Relaxed surfaces of IrSn2 (Fm-3m)

Miller indices refer to the conventional cell with roughly a = 6.3 Å. A slab's termination, or an adsorbate's site, needn't be the most stable one. Unless it was free, the lattice is the bulk crystal's, which may come from another functional.

A (111) slab (3 Ir and 6 Sn atoms), relaxed in r2SCAN:
9
Lattice="4.5019 0 0 -2.251 3.8988 0 0 0 23.5095" pbc="T T F"
Sn 2.251 1.3 7.15
Ir 0 0 8.105
Sn 0 2.599 8.973
Sn 0 0 10.809
Ir 0 2.599 11.755
Sn 2.251 1.3 12.7
Sn 0 2.599 14.537
Ir 2.251 1.3 15.405
Sn 0 0 16.359

A (111) slab with H added as an adsorbate (1 H, 9 Ir and 18 Sn atoms), relaxed in r2SCAN with the first 15 atoms held:
28
Lattice="0 7.7976 0 -6.7529 3.8988 0 0 0 23.5095" pbc="T T F"
Sn -2.251 1.3 5.9
Sn -4.502 5.198 5.9
Sn 0 5.198 5.9
Ir 0 0 6.855
Ir -2.251 3.899 6.855
Ir -4.502 7.798 6.855
Sn -4.502 2.599 7.723
Sn 0 2.599 7.723
Sn -2.251 6.498 7.723
Sn 0 0 9.559
Sn -2.251 3.899 9.559
Sn -4.502 7.798 9.559
Ir -4.502 2.599 10.505
Ir 0 2.599 10.505
Ir -2.251 6.498 10.505
Sn -2.251 1.3 11.439
Sn -4.502 5.198 11.414
Sn 0 5.198 11.439
Sn -4.502 2.648 13.27
Sn -6.712 6.474 13.271
Sn -2.293 6.474 13.27
Ir -2.251 1.3 14.163
Ir -0.001 5.199 14.163
Ir -4.503 5.199 14.407
Sn -2.197 3.868 15.095
Sn -0.055 7.766 15.095
Sn -4.502 7.861 15.095
H -4.508 5.202 16.006

A (111) slab with CO added as an adsorbate (1 C, 9 Ir, 1 O and 18 Sn atoms), relaxed in r2SCAN with the first 15 atoms held:
29
Lattice="0 7.7976 0 -6.7529 3.8988 0 0 0 23.5095" pbc="T T F"
Sn -2.251 1.3 5.9
Sn -4.502 5.198 5.9
Sn 0 5.198 5.9
Ir 0 0 6.855
Ir -2.251 3.899 6.855
Ir -4.502 7.798 6.855
Sn -4.502 2.599 7.723
Sn 0 2.599 7.723
Sn -2.251 6.498 7.723
Sn 0 0 9.559
Sn -2.251 3.899 9.559
Sn -4.502 7.798 9.559
Ir -4.502 2.599 10.505
Ir 0 2.599 10.505
Ir -2.251 6.498 10.505
Sn -2.251 1.3 11.424
Sn -4.502 5.198 11.387
Sn 0 5.198 11.424
Sn -4.502 2.678 13.261
Sn -6.684 6.459 13.261
Sn -2.319 6.459 13.261
Ir -2.251 1.3 14.156
Ir 0 5.199 14.156
Ir -4.502 5.199 14.582
Sn -2.111 3.818 15.081
Sn -0.139 7.717 15.081
Sn -4.502 7.96 15.082
C -4.5 5.201 16.423
O -4.498 5.202 17.58

A (111) slab (9 Ir and 18 Sn atoms), relaxed in r2SCAN with the first 15 atoms held:
27
Lattice="0 7.7976 0 -6.7529 3.8988 0 0 0 23.5095" pbc="T T F"
Sn -2.251 1.3 5.9
Sn -4.502 5.198 5.9
Sn 0 5.198 5.9
Ir 0 0 6.855
Ir -2.251 3.899 6.855
Ir -4.502 7.798 6.855
Sn -4.502 2.599 7.723
Sn 0 2.599 7.723
Sn -2.251 6.498 7.723
Sn 0 0 9.559
Sn -2.251 3.899 9.559
Sn -4.502 7.798 9.559
Ir -4.502 2.599 10.505
Ir 0 2.599 10.505
Ir -2.251 6.498 10.505
Sn -2.251 1.3 11.435
Sn -4.502 5.198 11.434
Sn 0 5.198 11.435
Sn -4.502 2.599 13.272
Sn 0 2.6 13.272
Sn -2.25 6.498 13.272
Ir -2.251 1.3 14.147
Ir 0 5.199 14.147
Ir -4.502 5.199 14.151
Sn -6.751 3.9 15.098
Sn -2.252 3.9 15.097
Sn -4.502 7.797 15.099
